Relaxed structures: Si0.8125Ge0.1875/Si on Si0.90625Sn0.09375(001)

Each layer is strained to the substrate's lattice, and an alloy is one quasirandom cell.

Bulk Si0.8125Ge0.1875, strained in its (001) plane (6 Ge and 26 Si atoms), relaxed in r2SCAN+rVV10:
32
Lattice="7.8277 0 0 0 7.8277 0 0 0 10.8345" pbc="T T T"
Si 3.937 3.923 0.697
Si 7.804 3.921 0.657
Si 0.023 7.821 0.657
Si 3.89 7.82 0.697
Si 1.949 -0.001 2.042
Ge 1.95 3.914 2.042
Si 5.877 3.943 2.027
Ge 5.877 7.798 2.026
Si 1.954 1.933 3.411
Ge 5.873 1.982 3.412
Si 5.874 5.847 3.411
Si 1.954 5.894 3.41
Si 3.917 5.87 4.746
Si 7.826 5.87 4.744
Si 0.025 1.956 4.77
Si 3.889 1.956 4.772
Si 0.005 3.92 6.089
Si 3.91 3.92 6.1
Si 3.917 7.82 6.1
Si 7.825 7.82 6.089
Si 5.879 -0.001 7.439
Si 1.95 3.942 7.424
Si 5.879 3.914 7.438
Si 1.95 7.8 7.424
Ge 1.931 1.961 8.778
Si 5.896 1.953 8.779
Si 1.931 5.867 8.777
Si 5.895 5.874 8.777
Si 0.002 5.871 10.14
Ge 3.91 5.871 10.14
Ge 3.941 1.957 10.17
Si 7.803 1.957 10.167

A superlattice of the two layers (9 Ge and 87 Si atoms), relaxed in r2SCAN:
96
Lattice="7.8277 0 0 0 7.8277 0 0 0 32.3105" pbc="T T T"
Si 3.932 3.919 0.667
Si 7.809 3.918 0.669
Si 0.029 7.825 0.669
Si 3.885 7.824 0.667
Si 1.959 -0.001 2.042
Ge 1.959 3.914 2.043
Si 5.868 3.938 2.016
Ge 5.869 7.804 2.016
Si 1.958 1.933 3.411
Ge 5.87 1.983 3.41
Si 5.87 5.847 3.398
Si 1.958 5.894 3.409
Si 3.919 5.87 4.744
Si 7.823 5.87 4.735
Si 0.025 1.956 4.764
Si 3.889 1.956 4.773
Si 0.004 3.921 6.082
Si 3.911 3.921 6.099
Si 3.918 7.82 6.099
Si 7.824 7.82 6.083
Si 5.88 -0.001 7.435
Si 1.949 3.943 7.419
Si 5.88 3.914 7.435
Si 1.949 7.799 7.419
Ge 1.931 1.961 8.774
Si 5.896 1.953 8.775
Si 1.931 5.867 8.773
Si 5.896 5.874 8.774
Si 0.002 5.871 10.136
Ge 3.91 5.871 10.137
Ge 3.941 1.957 10.168
Si 7.802 1.957 10.163
Si 3.937 3.924 11.531
Si 7.802 3.922 11.487
Si 0.023 7.821 11.487
Si 3.89 7.819 11.53
Ge 1.948 3.914 12.873
Si 5.879 3.945 12.861
Si 1.948 7.826 12.873
Ge 5.879 7.796 12.86
Si 1.951 1.933 14.24
Ge 5.876 1.983 14.242
Si 1.951 5.894 14.24
Si 5.877 5.847 14.25
Si 0.025 1.956 15.605
Si 3.888 1.956 15.594
Si 0.003 5.87 15.586
Si 3.911 5.87 15.575
Si 0.011 3.916 16.93
Si 3.903 3.916 16.923
Si 0 7.824 16.93
Si 3.914 7.824 16.924
Si 5.869 0 18.264
Si 1.958 3.919 18.275
Si 5.869 3.913 18.255
Si 1.958 7.822 18.266
Si 1.958 1.955 19.602
Si 5.87 1.958 19.599
Si 1.958 5.872 19.61
Si 5.87 5.869 19.599
Si -0.001 1.957 20.938
Si 3.914 1.957 20.94
Si 3.916 5.871 20.942
Si 7.825 5.871 20.94
Si 3.915 0 22.278
Si 7.826 0 22.277
Si -0.001 3.913 22.277
Si 3.914 3.913 22.278
Si 1.957 0 23.615
Si 5.871 0 23.616
Si 1.957 3.914 23.615
Si 5.871 3.913 23.616
Si 1.957 1.957 24.953
Si 5.871 1.957 24.954
Si 1.957 5.87 24.953
Si 5.871 5.871 24.954
Si 0 1.957 26.291
Si 3.914 1.957 26.291
Si 0 5.871 26.292
Si 3.914 5.871 26.292
Si 0.001 0.001 27.63
Si 3.913 0.001 27.63
Si 3.916 3.913 27.63
Si 7.825 3.913 27.63
Si 1.957 0.002 28.971
Si 5.871 0.001 28.965
Si 1.957 3.912 28.962
Si 5.871 3.914 28.974
Si 1.958 1.963 30.309
Si 5.87 1.952 30.31
Si 1.958 5.866 30.299
Si 5.87 5.876 30.309
Si 0 1.958 31.648
Si 3.914 1.958 31.648
Si 0.006 5.871 31.64
Si 3.908 5.871 31.641
